Relaxed structures from a DFT study of an adlayer of ZrCp on Si-terminated ZrSi2(021) (axes c < a < b)

They can include metastable forms and reference structures, such as a clean host or a free molecule. Learned potentials proposed many of the starting structures, and made any amorphous part.

A slab (C40H40Si60Zr38), relaxed in rev-vdW-DF2 with the first 50 atoms held:
178
Lattice="12.395 0 0 -1.3933 12.3164 0 0 0 30" pbc="T T F"
Si 7.082 2.377 6
Si 4.324 4.841 6
Si 1.566 7.304 6
Si 11.204 9.767 6
Si 8.446 12.23 6
Si 2.045 2.289 6.352
Si 11.682 4.753 6.352
Si 8.925 7.216 6.352
Si 6.167 9.679 6.352
Si 3.409 12.143 6.352
Zr 0.223 0.25 7.045
Zr 9.861 2.713 7.045
Zr 7.103 5.177 7.045
Zr 4.345 7.64 7.045
Zr 1.588 10.103 7.045
Zr 7.454 0.019 7.301
Zr 4.696 2.482 7.301
Zr 1.939 4.946 7.301
Zr -0.819 7.409 7.301
Zr 8.818 9.872 7.301
Si 2.875 0.443 7.994
Si 0.117 2.906 7.994
Si 9.754 5.369 7.994
Si 6.997 7.833 7.994
Si 4.239 10.296 7.994
Si 10.233 0.355 8.345
Si 7.476 2.818 8.345
Si 4.718 5.282 8.345
Si 1.96 7.745 8.345
Si -0.797 10.208 8.345
Si 5.992 1.158 9.291
Si 3.235 3.621 9.291
Si 0.477 6.085 9.291
Si 10.114 8.548 9.291
Si 7.357 11.011 9.291
Si 0.956 1.07 9.642
Si 10.593 3.533 9.642
Si 7.835 5.997 9.642
Si 5.078 8.46 9.642
Si 2.32 10.923 9.642
Zr 8.771 1.494 10.335
Zr 6.014 3.957 10.335
Zr 3.256 6.421 10.335
Zr 0.499 8.884 10.335
Zr 10.136 11.347 10.335
Zr 3.607 1.263 10.591
Zr 0.849 3.726 10.591
Zr 10.487 6.189 10.591
Zr 7.729 8.653 10.591
Zr 4.971 11.116 10.591
Si 8.681 4.162 11.244
Si 0.389 11.562 11.242
Si 11.425 1.686 11.262
Si 5.913 6.626 11.29
Si 3.17 9.075 11.26
Si 6.416 1.628 11.652
Si 3.629 4.077 11.672
Si 0.876 6.542 11.667
Si 10.511 8.995 11.672
Si 7.786 11.448 11.666
Si 2.181 2.459 12.628
Si 11.804 4.92 12.621
Si 9.053 7.359 12.63
Si 6.338 9.829 12.633
Si 3.558 12.289 12.553
Si 1.223 9.719 12.91
Si 9.499 2.264 13.002
Si 6.738 4.756 12.955
Si 3.945 7.222 12.973
Si 10.824 12.143 13.019
Zr 7.676 0.232 13.619
Zr 2.582 0.052 13.744
Zr 4.879 2.668 13.656
Zr 2.106 5.183 13.701
Zr -0.63 7.636 13.686
Zr 9.053 10.067 13.735
Zr -0.241 2.54 13.765
Zr 9.4 4.959 13.824
Zr 3.912 9.923 13.775
Zr 6.638 7.446 13.851
Si 7.587 2.962 14.37
Si 4.86 5.292 14.415
Si 1.984 8.024 14.456
Si -0.566 10.361 14.49
Si 10.317 0.545 14.663
Si 5.178 0.14 14.884
Si -0.332 5.048 15.027
Si 9.232 7.536 15.042
Si 6.439 10.046 15.018
Si 2.226 2.489 15.124
Zr 0.328 0.376 15.903
Zr 4.073 7.315 15.934
H 7.499 4.767 16.441
Zr 3.492 4.44 16.502
H 7.119 7.015 16.452
H 1.508 10.248 16.498
H 7.804 1.626 16.568
H 9.472 2.978 16.624
Zr 0.885 6.901 16.618
Zr 10.881 9.006 16.56
H 5.462 2.612 16.815
Zr 8.044 11.322 16.815
Zr 3.69 0.993 16.88
Zr 10.389 5.914 16.896
H 11.559 2.006 17.012
C 6.183 7.103 17.012
H 4.976 11.765 16.982
C 8.23 4.729 17.243
H 8.28 8.935 17.201
C 8.011 0.881 17.331
C 9.264 3.763 17.347
C 1.68 10.932 17.324
H 6.041 9.288 17.433
H 0.862 3.942 17.46
H 5.717 4.952 17.513
C 5.409 6.002 17.537
C 5.667 8.286 17.602
H 10.182 10.969 17.613
C 5.827 12.049 17.583
C -0.08 1.938 17.826
H 3.802 10.55 17.77
H -0.374 11.732 17.837
C 5.186 2.64 17.895
C 0.722 11.799 17.928
C 2.897 11.097 18.008
H 2.871 2.846 18.136
C 0.659 3.13 18.168
C 8.658 9.322 18.168
C 9.04 0.917 18.311
C 0.122 8.53 18.313
H 9.799 1.672 18.435
C 8.328 5.59 18.371
C 4.423 6.536 18.409
C 4.571 7.95 18.417
C 9.795 10.197 18.358
C 3.913 3.076 18.473
C 9.989 4.024 18.538
C 11.477 7.471 18.466
H -0.087 9.594 18.46
H 7.683 6.423 18.605
C 6.344 11.395 18.728
H 7.217 2.605 18.803
C -0.149 6.255 18.804
C 1.37 7.998 18.772
C 6.151 2.763 18.924
H 10.834 3.462 18.919
H 2.248 8.608 18.914
C 2.756 0.151 19.018
C 1.211 6.625 19.039
H 10.564 7.696 19.04
H 4.018 8.652 19.029
C 2.717 12.06 19.044
C 12.023 1.29 19.078
H 3.795 5.945 19.066
H 11.435 0.389 19.206
C 9.406 5.153 19.163
H -0.552 5.347 19.232
H 5.965 10.488 19.19
C 7.468 12.126 19.173
H 1.952 5.947 19.447
C 8.31 8.831 19.446
C 0.839 3.164 19.548
H 4.878 0.118 19.719
H 2.278 0.874 19.673
H 7.485 8.156 19.66
C 10.08 10.246 19.749
C 4.149 3.319 19.852
H 8.098 11.862 20.019
C 0.217 2.013 20.111
C 5.515 3.166 20.107
H 1.348 3.939 20.116
H 9.736 5.613 20.093
H 10.875 10.831 20.209
C 9.188 9.384 20.399
H 3.377 3.55 20.582
H 6.009 3.324 21.065
H 0.201 1.745 21.168
H 9.165 9.185 21.469

A slab (C40H40Si60Zr38), relaxed in rev-vdW-DF2 with the first 50 atoms held:
178
Lattice="12.395 0 0 -1.3933 12.3164 0 0 0 30" pbc="T T F"
Si 7.082 2.377 6
Si 4.324 4.841 6
Si 1.566 7.304 6
Si 11.204 9.767 6
Si 8.446 12.23 6
Si 2.045 2.289 6.352
Si 11.682 4.753 6.352
Si 8.925 7.216 6.352
Si 6.167 9.679 6.352
Si 3.409 12.143 6.352
Zr 0.223 0.25 7.045
Zr 9.861 2.713 7.045
Zr 7.103 5.177 7.045
Zr 4.345 7.64 7.045
Zr 1.588 10.103 7.045
Zr 7.454 0.019 7.301
Zr 4.696 2.482 7.301
Zr 1.939 4.946 7.301
Zr -0.819 7.409 7.301
Zr 8.818 9.872 7.301
Si 2.875 0.443 7.994
Si 0.117 2.906 7.994
Si 9.754 5.369 7.994
Si 6.997 7.833 7.994
Si 4.239 10.296 7.994
Si 10.233 0.355 8.345
Si 7.476 2.818 8.345
Si 4.718 5.282 8.345
Si 1.96 7.745 8.345
Si -0.797 10.208 8.345
Si 5.992 1.158 9.291
Si 3.235 3.621 9.291
Si 0.477 6.085 9.291
Si 10.114 8.548 9.291
Si 7.357 11.011 9.291
Si 0.956 1.07 9.642
Si 10.593 3.533 9.642
Si 7.835 5.997 9.642
Si 5.078 8.46 9.642
Si 2.32 10.923 9.642
Zr 8.771 1.494 10.335
Zr 6.014 3.957 10.335
Zr 3.256 6.421 10.335
Zr 0.499 8.884 10.335
Zr 10.136 11.347 10.335
Zr 3.607 1.263 10.591
Zr 0.849 3.726 10.591
Zr 10.487 6.189 10.591
Zr 7.729 8.653 10.591
Zr 4.971 11.116 10.591
Si 0.404 11.546 11.24
Si 11.432 1.708 11.25
Si 8.67 4.171 11.257
Si 5.924 6.622 11.288
Si 3.16 9.07 11.255
Si 6.402 1.602 11.632
Si 3.629 4.055 11.676
Si 0.868 6.545 11.678
Si 10.485 8.994 11.657
Si 7.762 11.435 11.652
Si 3.544 12.244 12.544
Si 2.172 2.406 12.604
Si 11.783 4.947 12.641
Si 6.306 9.79 12.624
Si 9.016 7.377 12.656
Si 9.455 2.349 12.964
Si 6.707 4.697 13.04
Si 3.941 7.147 13.046
Si 1.204 9.65 12.985
Si 10.878 12.147 12.96
Zr 7.683 0.243 13.617
Zr 4.887 2.588 13.617
Zr 2.048 5.099 13.672
Zr -0.683 7.665 13.673
Zr 9.022 10.114 13.699
Zr 2.573 0.009 13.768
Zr -0.244 2.579 13.762
Zr 9.364 4.987 13.846
Zr 3.89 9.864 13.772
Zr 6.638 7.433 13.962
Si 10.36 0.578 14.356
Si 4.719 5.191 14.389
Si 2.055 7.875 14.479
Si -0.619 10.375 14.51
Si 7.649 2.947 14.563
Si 5.227 0.121 14.869
Si 6.414 10.137 15.003
Si 2.28 2.443 15.068
Si -0.57 5.151 15.123
Si 9.329 7.566 15.062
H 5.742 6.391 15.683
Zr 0.105 0.372 16.069
H 1.774 9.957 16.11
H 1.845 4.783 16.285
H 10.401 2.472 16.396
H 3.611 6.756 16.484
Zr 8.139 11.642 16.485
H 0.563 3.237 16.603
Zr 3.86 3.942 16.59
C 6.177 6.971 16.555
Zr 0.599 7 16.654
Zr 10.57 9.453 16.681
Zr 3.589 0.692 16.768
Zr 7.69 8.723 16.92
H 7.177 0.167 17.038
H 4.6 8.497 16.979
C 1.976 10.532 17.011
H 7.896 5.654 17.093
H 4.21 10.524 17.137
C 11.052 2.19 17.235
H 6.87 3.825 17.316
C 2.121 5.286 17.282
C 2.891 6.508 17.252
C 5.422 7.893 17.348
C 0.061 2.626 17.37
C 7.168 6.399 17.412
H 5.769 1.427 17.566
C 3.254 10.814 17.564
H -0.079 11.12 17.686
C 1.007 11.159 17.833
C 10.976 0.871 17.879
C 5.306 2.355 17.911
C 5.952 3.627 17.864
C 6.27 12.285 18.006
Zr 11.22 4.419 18.059
H 9.338 6.856 18.099
C 0.76 1.634 18.155
H 6.01 10.103 18.167
C 9.833 7.798 18.291
C 11.282 7.873 18.302
H 10.052 0.494 18.36
C 1.152 5.402 18.365
H -0.627 6.879 18.439
C 2.541 7.272 18.393
C 12.24 0.648 18.538
C 6.562 10.971 18.518
H 1.746 1.8 18.57
C 5.176 4.524 18.643
C 4.133 2.49 18.719
C 7.024 6.973 18.698
C 5.944 7.884 18.664
H 2.949 8.247 18.656
H 5.358 5.577 18.805
C 3.069 11.566 18.754
H 0.823 4.455 18.867
C 9.326 8.971 18.927
C 1.675 11.759 18.934
C 7.868 0.893 19.048
H 7.745 1.969 18.965
C 4.04 3.845 19.128
C 1.507 6.617 19.073
C -0.773 9.05 19.072
H 3.568 1.683 19.171
H -1.346 12.174 19.248
H 8.328 9.143 19.32
H 0.237 9.361 19.325
C 10.45 9.743 19.365
H 3.868 11.943 19.393
H 8.318 4.325 19.459
H 5.598 8.485 19.503
H 7.628 6.76 19.577
H 9.828 2.106 19.697
H 3.26 4.274 19.752
C 9.362 4.289 19.773
H 1.196 12.276 19.765
C 10.157 3.117 19.884
H 0.997 7.012 19.948
H 10.348 10.66 19.936
C 6.937 11.14 19.89
C 8.282 0.185 20.203
C 10.152 5.39 20.204
C 11.454 3.498 20.329
H 9.838 6.427 20.27
H -0.12 2.82 20.55
C 11.433 4.911 20.543
H 7.174 10.343 20.596
H -0.144 5.508 20.935
H 8.543 0.63 21.162

A slab (C40H40Si60Zr38), relaxed in rev-vdW-DF2 with the first 50 atoms held:
178
Lattice="12.395 0 0 -1.3933 12.3164 0 0 0 30" pbc="T T F"
Si 7.082 2.377 6
Si 4.324 4.841 6
Si 1.566 7.304 6
Si 11.204 9.767 6
Si 8.446 12.23 6
Si 2.045 2.289 6.352
Si 11.682 4.753 6.352
Si 8.925 7.216 6.352
Si 6.167 9.679 6.352
Si 3.409 12.143 6.352
Zr 0.223 0.25 7.045
Zr 9.861 2.713 7.045
Zr 7.103 5.177 7.045
Zr 4.345 7.64 7.045
Zr 1.588 10.103 7.045
Zr 7.454 0.019 7.301
Zr 4.696 2.482 7.301
Zr 1.939 4.946 7.301
Zr -0.819 7.409 7.301
Zr 8.818 9.872 7.301
Si 2.875 0.443 7.994
Si 0.117 2.906 7.994
Si 9.754 5.369 7.994
Si 6.997 7.833 7.994
Si 4.239 10.296 7.994
Si 10.233 0.355 8.345
Si 7.476 2.818 8.345
Si 4.718 5.282 8.345
Si 1.96 7.745 8.345
Si -0.797 10.208 8.345
Si 5.992 1.158 9.291
Si 3.235 3.621 9.291
Si 0.477 6.085 9.291
Si 10.114 8.548 9.291
Si 7.357 11.011 9.291
Si 0.956 1.07 9.642
Si 10.593 3.533 9.642
Si 7.835 5.997 9.642
Si 5.078 8.46 9.642
Si 2.32 10.923 9.642
Zr 8.771 1.494 10.335
Zr 6.014 3.957 10.335
Zr 3.256 6.421 10.335
Zr 0.499 8.884 10.335
Zr 10.136 11.347 10.335
Zr 3.607 1.263 10.591
Zr 0.849 3.726 10.591
Zr 10.487 6.189 10.591
Zr 7.729 8.653 10.591
Zr 4.971 11.116 10.591
Si 8.678 4.162 11.245
Si 0.405 11.555 11.234
Si 11.429 1.698 11.258
Si 5.912 6.625 11.302
Si 3.152 9.084 11.277
Si 10.501 8.994 11.642
Si 7.761 11.433 11.642
Si 6.412 1.631 11.657
Si 3.62 4.066 11.677
Si 0.877 6.533 11.662
Si 2.172 2.426 12.632
Si 11.791 4.897 12.601
Si 9.052 7.37 12.641
Si 6.277 9.804 12.6
Si 3.578 12.285 12.592
Si 1.21 9.722 12.948
Si 10.895 12.143 12.931
Si 9.483 2.291 13.004
Si 6.738 4.744 12.98
Si 3.934 7.238 12.975
Zr 7.68 0.237 13.609
Zr -0.637 7.651 13.632
Zr 4.883 2.678 13.673
Zr 2.094 5.176 13.718
Zr 9.035 10.083 13.678
Zr 2.605 0.04 13.777
Zr -0.248 2.535 13.818
Zr 9.394 4.989 13.821
Zr 3.884 9.918 13.806
Zr 6.636 7.45 13.886
Si 10.41 0.4 14.356
Si 7.611 2.959 14.45
Si 4.83 5.337 14.371
Si 1.899 8.026 14.542
Si -0.661 10.425 14.523
Si 6.535 10.072 14.941
Si 5.242 0.191 14.979
Si -0.411 5.191 14.956
Si 2.323 2.494 15.083
Si 9.311 7.598 15.075
H 11.028 3.164 15.739
Zr 4.067 7.409 15.936
Zr 0.362 0.538 16.067
H 1.414 10.156 16.206
H 7.164 7.066 16.255
C 11.457 2.459 16.48
Zr 3.552 4.47 16.486
H 7.388 4.91 16.482
Zr 11.175 8.835 16.621
H 9.755 1.061 16.724
H 9.034 2.96 16.725
Zr 0.987 6.668 16.69
C 6.204 7.166 16.791
Zr 10.283 5.872 16.886
Zr 5.005 11.041 16.91
Zr 3.564 0.729 17
C 10.719 1.391 17.074
H 5.197 2.704 17.094
C 1.5 10.735 17.12
H 7.677 1.459 17.195
H 0.826 3.598 17.204
C 0.153 2.752 17.341
C 8.058 4.82 17.328
H 5.732 5.019 17.274
H 7.996 11.623 17.314
C 8.974 3.76 17.445
C 5.449 6.068 17.362
C 5.804 8.336 17.514
H 6.405 9.249 17.483
H 9.763 10.647 17.624
H -0.613 11.37 17.615
C 7.61 0.593 17.849
H 8.32 8.438 17.837
C 0.481 11.525 17.754
H 2.488 2.589 17.862
H 3.427 9.98 17.877
C 2.688 10.827 17.914
C 7.118 11.802 17.921
C 4.742 2.967 18.078
C 11.411 0.954 18.221
C 0.156 1.801 18.375
C 8.248 5.691 18.433
C 4.627 6.574 18.404
C 9.893 9.912 18.435
C 3.372 2.744 18.509
C 4.839 7.965 18.485
C 0.357 8.131 18.547
C 9.754 3.965 18.607
C -0.636 7.049 18.589
C 8.991 8.807 18.603
H 7.673 6.579 18.662
H 0.114 9.183 18.727
C 6.571 0.357 18.789
H 11.094 0.175 18.911
C 0.088 5.842 18.929
H 10.734 7.255 18.937
C 1.618 7.562 18.909
C 6.658 10.931 18.934
H 5.772 1.042 19.039
H 10.527 3.303 18.987
C 1.012 11.956 19.016
H -0.354 4.875 19.146
H 4.038 5.972 19.09
C 1.452 6.162 19.113
H 2.512 8.138 19.093
C 2.333 11.543 19.118
H 0.865 1.765 19.194
C 5.48 3.333 19.232
H 6.55 3.538 19.247
C 9.303 5.163 19.214
H 4.404 8.632 19.225
H 7.162 10.026 19.264
C 5.447 11.437 19.439
H 2.195 5.451 19.465
C 10.439 10.209 19.729
H 1.891 0.231 19.765
C 3.31 3.043 19.891
C 9.025 8.428 19.957
H -1.227 10.98 19.962
H 2.982 11.778 19.954
H 9.699 5.603 20.127
H 4.87 10.985 20.243
C 4.601 3.392 20.325
H 8.445 7.63 20.418
H 2.409 3.015 20.504
C 9.921 9.288 20.639
H 4.875 3.673 21.341
H 10.182 9.224 21.695

A slab (C50H50Si60Zr40), relaxed in rev-vdW-DF2 with the first 50 atoms held:
200
Lattice="12.395 0 0 -1.3933 12.3164 0 0 0 30" pbc="T T F"
Si 7.082 2.377 6
Si 4.324 4.841 6
Si 1.566 7.304 6
Si 11.204 9.767 6
Si 8.446 12.23 6
Si 2.045 2.289 6.352
Si 11.682 4.753 6.352
Si 8.925 7.216 6.352
Si 6.167 9.679 6.352
Si 3.409 12.143 6.352
Zr 0.223 0.25 7.045
Zr 9.861 2.713 7.045
Zr 7.103 5.177 7.045
Zr 4.345 7.64 7.045
Zr 1.588 10.103 7.045
Zr 7.454 0.019 7.301
Zr 4.696 2.482 7.301
Zr 1.939 4.946 7.301
Zr -0.819 7.409 7.301
Zr 8.818 9.872 7.301
Si 2.875 0.443 7.994
Si 0.117 2.906 7.994
Si 9.754 5.369 7.994
Si 6.997 7.833 7.994
Si 4.239 10.296 7.994
Si 10.233 0.355 8.345
Si 7.476 2.818 8.345
Si 4.718 5.282 8.345
Si 1.96 7.745 8.345
Si -0.797 10.208 8.345
Si 5.992 1.158 9.291
Si 3.235 3.621 9.291
Si 0.477 6.085 9.291
Si 10.114 8.548 9.291
Si 7.357 11.011 9.291
Si 0.956 1.07 9.642
Si 10.593 3.533 9.642
Si 7.835 5.997 9.642
Si 5.078 8.46 9.642
Si 2.32 10.923 9.642
Zr 8.771 1.494 10.335
Zr 6.014 3.957 10.335
Zr 3.256 6.421 10.335
Zr 0.499 8.884 10.335
Zr 10.136 11.347 10.335
Zr 3.607 1.263 10.591
Zr 0.849 3.726 10.591
Zr 10.487 6.189 10.591
Zr 7.729 8.653 10.591
Zr 4.971 11.116 10.591
Si 11.435 1.695 11.228
Si 8.682 4.161 11.252
Si 5.897 6.631 11.252
Si 3.16 9.091 11.276
Si 0.414 11.54 11.271
Si 7.744 11.454 11.632
Si 6.404 1.603 11.652
Si 3.643 4.07 11.659
Si 0.889 6.536 11.66
Si 10.525 9.011 11.654
Si 4.964 0.002 12.645
Si 2.218 2.411 12.595
Si -0.553 4.908 12.609
Si 9.076 7.399 12.611
Si 6.29 9.866 12.658
Si 9.538 2.312 12.926
Si 10.87 12.149 12.914
Si 6.741 4.789 12.961
Si 3.936 7.248 13
Si 1.218 9.654 13.008
Zr 8.947 10.095 13.64
Zr 7.709 0.238 13.697
Zr -0.182 2.512 13.729
Zr 4.925 2.701 13.69
Zr 2.143 5.148 13.689
Zr 6.67 7.461 13.738
Zr -0.651 7.591 13.655
Zr 9.422 5.024 13.773
Zr 3.875 9.953 13.828
Zr 2.538 0.012 13.851
Si -0.807 10.268 14.312
Si 10.37 0.42 14.417
Si 7.588 2.884 14.38
Si 4.796 5.361 14.453
Si 1.986 7.878 14.605
Si 5.294 0.209 14.994
Si 2.283 2.585 14.963
Si -0.468 4.966 15.006
Si 9.155 7.565 15.021
Si 6.479 9.993 15.105
Zr 9.827 2.578 15.823
Zr 4.481 7.693 15.872
H 1.954 11.762 15.857
Zr 0.22 0.082 16.034
Zr 6.982 4.925 15.988
H -0.676 8.048 16.197
H 6.454 6.947 16.312
H 0.134 9.8 16.382
C 1.022 11.854 16.486
Zr 3.961 3.886 16.565
Zr 10.173 9.583 16.591
Zr 6.716 1.852 16.762
Zr 1.168 6.249 16.806
H 1.5 3.791 16.919
H 9.012 5.265 16.905
Zr 8.091 12.048 16.936
Zr 2.188 9.227 17.006
C 0.308 10.696 17.022
H -0.181 1.823 17.13
H 10.485 5.924 17.083
C -0.645 7.721 17.276
H 3.986 11.43 17.33
H 11.171 3.922 17.45
C 6.275 6.994 17.438
C 2.237 0.574 17.471
H 2.73 1.539 17.487
H 8.465 2.779 17.59
C 11.273 6.426 17.615
H 7.557 8.774 17.552
H 5.288 9.104 17.584
H 5.977 11.277 17.589
C 11.22 1.677 17.663
H 3.214 5.916 17.672
H 4.749 0.808 17.784
C 8.514 4.943 17.84
C 1.8 4.094 17.941
C 4.27 9.309 17.942
C 10.862 3.055 18.046
H 5.525 3.545 17.967
C 7.82 3.655 17.981
C 3.714 10.63 18.008
C 7.04 7.989 18.1
C 0.463 8.019 18.168
C -0.405 11.095 18.201
C 2.692 5.162 18.33
H 5.041 5.316 18.336
H 8.594 1.319 18.395
H 9.391 8.063 18.355
C 1.392 0.1 18.482
C 5.678 6.179 18.453
H 0.676 9.041 18.532
C 5.061 1.472 18.602
C 4.795 2.925 18.593
C 6.251 11.574 18.617
C -0.447 5.995 18.781
H 8.023 10.313 18.799
C 11.176 0.939 18.91
C 3.573 8.534 18.94
H -0.938 10.441 18.893
C 8.215 0.505 19.025
C 9.723 8.871 19.013
C 2.698 10.654 18.988
H 9.991 12.202 19.013
C 1.384 3.463 19.136
C 8.699 5.504 19.097
C 0.505 6.957 19.124
H 0.721 2.61 19.192
H 3.804 7.513 19.201
C 9.027 10.111 19.18
H 2.066 11.496 19.24
H 11.798 5.066 19.312
H 9.174 6.449 19.33
H 1.108 0.651 19.372
C 10.666 3.085 19.432
C 7.62 3.522 19.418
C 6.892 7.822 19.474
C 2.636 9.372 19.573
C 2.736 5.179 19.749
C 6.058 6.704 19.69
C 5.903 10.875 19.798
C 5.044 1.051 19.946
H 7.173 2.662 19.895
H 5.475 9.884 19.858
C 10.873 1.798 19.955
C 4.826 3.305 19.973
H 10.426 3.957 20.027
H 1.147 6.93 19.995
C 8.123 4.634 20.057
C 1.94 4.136 20.229
H 7.348 8.435 20.249
C 10.529 8.669 20.158
H 5.146 0.029 20.292
H 4.912 4.325 20.328
C 8.194 0.549 20.438
H 3.307 5.881 20.353
H 11.134 7.797 20.372
H 1.942 9.078 20.36
C 9.452 10.657 20.428
H 5.775 6.305 20.665
C 4.911 2.174 20.778
H 9.066 11.567 20.874
C 6.24 11.671 20.899
H 10.774 1.515 21.001
C 10.366 9.776 21.014
H 8.55 1.37 21.05
H 8.063 4.833 21.128
H 1.802 3.872 21.276
H 4.938 2.162 21.868
H 6.115 11.387 21.944
H 10.86 9.914 21.976

A slab (C50H50Si60Zr40), relaxed in rev-vdW-DF2 with the first 50 atoms held:
200
Lattice="12.395 0 0 -1.3933 12.3164 0 0 0 30" pbc="T T F"
Si 7.082 2.377 6
Si 4.324 4.841 6
Si 1.566 7.304 6
Si 11.204 9.767 6
Si 8.446 12.23 6
Si 2.045 2.289 6.352
Si 11.682 4.753 6.352
Si 8.925 7.216 6.352
Si 6.167 9.679 6.352
Si 3.409 12.143 6.352
Zr 0.223 0.25 7.045
Zr 9.861 2.713 7.045
Zr 7.103 5.177 7.045
Zr 4.345 7.64 7.045
Zr 1.588 10.103 7.045
Zr 7.454 0.019 7.301
Zr 4.696 2.482 7.301
Zr 1.939 4.946 7.301
Zr -0.819 7.409 7.301
Zr 8.818 9.872 7.301
Si 2.875 0.443 7.994
Si 0.117 2.906 7.994
Si 9.754 5.369 7.994
Si 6.997 7.833 7.994
Si 4.239 10.296 7.994
Si 10.233 0.355 8.345
Si 7.476 2.818 8.345
Si 4.718 5.282 8.345
Si 1.96 7.745 8.345
Si -0.797 10.208 8.345
Si 5.992 1.158 9.291
Si 3.235 3.621 9.291
Si 0.477 6.085 9.291
Si 10.114 8.548 9.291
Si 7.357 11.011 9.291
Si 0.956 1.07 9.642
Si 10.593 3.533 9.642
Si 7.835 5.997 9.642
Si 5.078 8.46 9.642
Si 2.32 10.923 9.642
Zr 8.771 1.494 10.335
Zr 6.014 3.957 10.335
Zr 3.256 6.421 10.335
Zr 0.499 8.884 10.335
Zr 10.136 11.347 10.335
Zr 3.607 1.263 10.591
Zr 0.849 3.726 10.591
Zr 10.487 6.189 10.591
Zr 7.729 8.653 10.591
Zr 4.971 11.116 10.591
Si 11.437 1.689 11.244
Si 8.673 4.153 11.23
Si 5.925 6.625 11.239
Si 3.16 9.09 11.259
Si 0.402 11.554 11.269
Si 6.391 1.61 11.665
Si 3.638 4.073 11.654
Si 0.88 6.553 11.662
Si 10.518 8.996 11.674
Si 7.766 11.461 11.675
Si 2.16 2.42 12.577
Si -0.524 4.915 12.602
Si 9.063 7.363 12.616
Si 6.284 9.813 12.577
Si 3.537 12.304 12.633
Si 9.505 2.264 12.954
Si 6.727 4.75 12.983
Si 3.977 7.246 12.973
Si 1.177 9.691 12.975
Si 10.845 12.15 13.007
Zr 7.63 0.243 13.717
Zr 4.861 2.718 13.662
Zr 9.477 4.969 13.712
Zr 2.155 5.154 13.667
Zr 9.027 10.066 13.693
Zr -0.241 2.533 13.774
Zr 6.663 7.458 13.806
Zr -0.659 7.628 13.755
Zr 3.872 9.918 13.837
Zr 2.551 0.064 13.863
Si 2.012 7.815 14.346
Si 7.684 2.994 14.417
Si 4.848 5.502 14.437
Si 10.381 0.509 14.478
Si -0.622 10.411 14.536
Si 6.531 10.074 14.919
Si 2.293 2.643 14.952
Si -0.317 5.068 14.972
Si 5.056 0.23 15.067
Si 9.144 7.396 15.094
H 4.745 9.201 15.636
H 5.441 3.642 15.882
Zr 7.667 5.096 16.297
C 3.853 9.278 16.328
Zr 1.573 9.646 16.303
H 9.866 2.897 16.409
Zr 6.625 1.844 16.508
H 3.561 7.049 16.526
Zr 10.553 9.199 16.538
Zr 3.654 4.297 16.645
H 10.56 5.473 16.563
Zr 7.985 11.536 16.583
H 11.362 1.189 16.684
Zr 1.022 6.824 16.697
H 5.701 6.156 16.817
C 3.366 8.052 16.945
Zr 7.45 8.566 16.882
Zr 3.393 1.336 17.023
H 1.393 0.31 17.063
Zr 0.797 3.51 17.079
C 9.444 3.627 17.097
C 5.813 3.883 17.066
H 10.296 11.401 17.064
C 9.85 4.975 17.216
H 4.086 11.32 17.2
C 3.737 10.301 17.321
H 5.886 11.778 17.293
C 11.986 1.506 17.517
C 5.647 5.281 17.501
H 10.939 7.187 17.466
C 0.973 1.17 17.645
H 9.542 1.199 17.683
H -0.01 9.76 17.74
H -0.484 5.315 17.764
C 5.047 3.042 18.044
C 8.387 3.44 18.034
C 9.998 10.931 18.044
C 7.58 0.124 18.147
H 9.093 8.876 18.051
H 5.488 9.117 18.149
C 9.078 5.602 18.225
C 0.145 8.654 18.181
H 2.23 4.275 18.304
H 7.138 6.89 18.275
C 11.244 7.906 18.271
C 2.949 8.364 18.251
C 8.827 10.035 18.269
C 8.943 0.621 18.405
H 5.415 2.049 18.423
H 7.921 2.509 18.359
C 3.091 9.758 18.441
C 1.702 5.366 18.516
H 9.154 6.632 18.529
C 11.639 2.346 18.605
C 0.228 5.29 18.606
C 8.171 4.649 18.734
C 4.9 5.285 18.711
H 3.284 12.265 18.673
C 1.459 1.833 18.822
H 10.674 2.792 18.804
H 2.589 7.668 19.002
C 5.907 8.614 19.03
C 4.55 3.981 19.051
C 6.923 7.613 19.078
H 0.809 11.235 19.147
H 4.645 6.2 19.241
H 2.459 1.843 19.258
H 2.85 10.296 19.348
C 10.438 11.42 19.294
C 3.935 0.324 19.378
C 0.398 2.548 19.391
C 5.655 12.164 19.449
H 7.426 4.799 19.509
H -1.175 12.149 19.456
C 10.9 7.733 19.63
C 0.45 8.892 19.609
C 8.684 10.041 19.726
H 4.754 11.604 19.652
C 9.078 0.809 19.785
C 1.366 11.924 19.773
H 3.976 3.664 19.918
C -0.204 5.428 19.937
C 2.071 5.598 19.93
H 10.016 7.246 20.027
H 1.282 9.47 19.982
H 9.935 1.262 20.275
H 0.486 3.168 20.278
H 11.171 5.297 20.289
H 3.081 5.69 20.311
H 7.944 9.462 20.265
C 9.641 10.854 20.299
C 7.919 0.324 20.421
C 7.114 7.251 20.44
C -0.523 8.372 20.42
C 5.519 8.889 20.352
C 4.282 1.174 20.486
H 5.191 1.765 20.58
C 0.946 5.626 20.732
H 4.801 9.641 20.671
H 7.802 6.498 20.819
C 2.36 0.061 21.026
C 6.253 8.04 21.214
H 9.747 11.046 21.367
H 7.758 0.259 21.496
C 3.309 1.028 21.47
H -0.541 8.443 21.507
H 0.068 12.069 21.56
H 0.954 5.785 21.81
H 6.19 8.037 22.301
H 3.291 1.545 22.429
